Relaxed structures: Fd-3m Ge(110) on Pnma YScO3(001)

2 cells of Ge(110) on 1 of YScO3(001), with [001] along [100]; the film is strained by +1.0% and −1.4% in the plane and +0.1% along its normal. The learned potential PET-MAD placed the film on the substrate, for up to three pairs of terminations. DFT then relaxed up to 6 Å on each side of the interface, with the rest of the substrate held and the rest of the film rigid, and the same atoms of each slab alone.

The interface (Ge44H4O42Sc14Y14), relaxed in r2SCAN+rVV10:
118
Lattice="5.7148 0 0 0 7.8883 0 0 0 56" pbc="T T F"
O 2.09 3.762 7.55
O 2.092 0.181 7.553
O 0.326 5.915 7.819
Y 3.076 1.974 8.29
Sc 0.224 3.983 8.334
Y 2.609 5.918 8.321
Sc 0.224 7.848 8.339
O 5.346 1.972 8.586
O 4.062 4.486 9.406
O 4.067 7.343 9.409
O 1.082 4.363 10.097
O 1.086 7.458 10.096
O 2.532 1.971 10.364
Y 5.357 5.912 10.875
Sc 2.9 3.961 11.041
Sc 2.902 7.87 11.042
Y 0.382 1.973 11.152
O 3.196 5.916 11.743
O 4.611 0.572 12.081
O 4.612 3.376 12.081
O 1.756 0.532 12.714
O 1.756 3.413 12.714
O 0.326 5.916 13.037
Y 3.221 1.972 13.636
Sc 0 0 13.739
Sc 0 3.944 13.739
Y 2.494 5.916 13.841
O 5.389 1.972 14.441
O 3.959 4.476 14.764
O 3.959 7.357 14.764
O 1.102 4.476 15.422
O 1.102 7.357 15.422
O 2.531 1.972 15.745
Y 5.351 5.916 16.345
Sc 2.857 0 16.447
Sc 2.857 3.944 16.447
Y 0.364 1.972 16.55
O 3.183 5.916 17.149
O 4.613 0.532 17.473
O 4.613 3.413 17.473
O 1.756 0.532 18.131
O 1.756 3.413 18.131
O 0.326 5.916 18.454
Y 3.221 1.972 19.053
Sc 0 0 19.156
Sc 0 3.944 19.156
Y 2.494 5.916 19.258
O 5.389 1.972 19.858
O 3.959 4.476 20.181
O 3.959 7.357 20.181
O 1.191 4.485 20.789
O 1.191 7.348 20.789
O 2.548 1.972 21.263
Y 5.364 5.916 21.73
Sc 2.88 3.952 21.875
Sc 2.88 7.88 21.875
Y 0.322 1.972 21.978
O 4.851 0.167 22.6
O 4.85 3.777 22.6
O 3.152 5.916 22.603
O 1.854 0.456 23.736
O 1.853 3.485 23.734
O 0.371 5.916 23.939
Sc 5.634 0.009 24.413
O 5.085 1.972 24.413
Sc 5.634 3.935 24.412
Y 2.593 5.918 24.675
Y 2.959 1.972 24.959
O 3.859 4.192 25.629
O 3.86 7.641 25.63
Ge 0.566 1.973 27.001
Ge 0.66 5.917 27.095
Ge 4.808 4.021 27.298
Ge 4.808 7.814 27.299
Ge 3.25 0.016 29.208
Ge 1.775 1.973 29.16
Ge 3.25 3.93 29.208
Ge 1.84 5.917 29.22
Ge 4.702 0.01 31.193
Ge 0.432 1.973 31.204
Ge 4.702 3.936 31.193
Ge 0.417 5.917 31.204
Ge 3.281 0.001 33.197
Ge 1.841 1.973 33.197
Ge 3.281 3.945 33.197
Ge 1.841 5.917 33.197
Ge 4.699 0.001 35.199
Ge 0.423 1.973 35.199
Ge 4.699 3.945 35.199
Ge 0.423 5.917 35.199
Ge 3.281 0.001 37.201
Ge 1.841 1.973 37.201
Ge 3.281 3.945 37.201
Ge 1.841 5.917 37.201
Ge 4.699 0.001 39.203
Ge 0.423 1.973 39.203
Ge 4.699 3.945 39.203
Ge 0.423 5.917 39.203
Ge 3.281 0.001 41.204
Ge 1.841 1.973 41.204
Ge 3.281 3.945 41.204
Ge 1.841 5.917 41.204
Ge 4.699 0.003 43.203
Ge 0.426 1.975 43.204
Ge 4.699 3.948 43.203
Ge 0.426 5.919 43.204
Ge 3.281 0.005 45.203
Ge 1.842 1.976 45.204
Ge 3.281 3.949 45.203
Ge 1.842 5.921 45.204
Ge 4.72 0.008 47.17
Ge 0.405 1.981 47.172
Ge 4.72 3.953 47.17
Ge 0.405 5.925 47.172
H 3.823 0.007 48.422
H 1.306 1.978 48.42
H 3.823 3.951 48.422
H 1.306 5.922 48.42

The strained slab of Fd-3m Ge(110) alone (Ge44H4), relaxed in r2SCAN+rVV10:
48
Lattice="5.7148 0 0 0 7.8883 0 0 0 35.84" pbc="T T F"
Ge 4.453 0.003 7.155
Ge 4.453 3.947 7.155
Ge 5.699 1.976 7.936
Ge 5.7 5.92 7.935
Ge 3.314 0.003 9.421
Ge 3.314 3.947 9.421
Ge 1.858 1.975 9.47
Ge 1.859 5.919 9.47
Ge 4.686 0.002 11.466
Ge 0.418 1.974 11.49
Ge 4.686 3.946 11.466
Ge 0.418 5.918 11.49
Ge 3.286 0 13.486
Ge 1.846 1.972 13.486
Ge 3.286 3.944 13.486
Ge 1.846 5.916 13.486
Ge 4.704 0 15.488
Ge 0.428 1.972 15.488
Ge 4.704 3.944 15.488
Ge 0.428 5.916 15.488
Ge 3.286 0 17.49
Ge 1.846 1.972 17.49
Ge 3.286 3.944 17.49
Ge 1.846 5.916 17.49
Ge 4.704 0 19.492
Ge 0.428 1.972 19.492
Ge 4.704 3.944 19.492
Ge 0.428 5.916 19.492
Ge 3.286 0 21.494
Ge 1.846 1.972 21.494
Ge 3.286 3.944 21.494
Ge 1.846 5.916 21.494
Ge 4.704 0.002 23.492
Ge 0.431 1.974 23.493
Ge 4.704 3.946 23.492
Ge 0.431 5.918 23.493
Ge 3.286 0.003 25.492
Ge 1.847 1.975 25.493
Ge 3.286 3.948 25.492
Ge 1.847 5.919 25.493
Ge 4.725 0.007 27.459
Ge 0.41 1.979 27.461
Ge 4.725 3.951 27.459
Ge 0.41 5.924 27.461
H 3.828 0.006 28.711
H 1.311 1.977 28.709
H 3.828 3.95 28.711
H 1.311 5.921 28.709
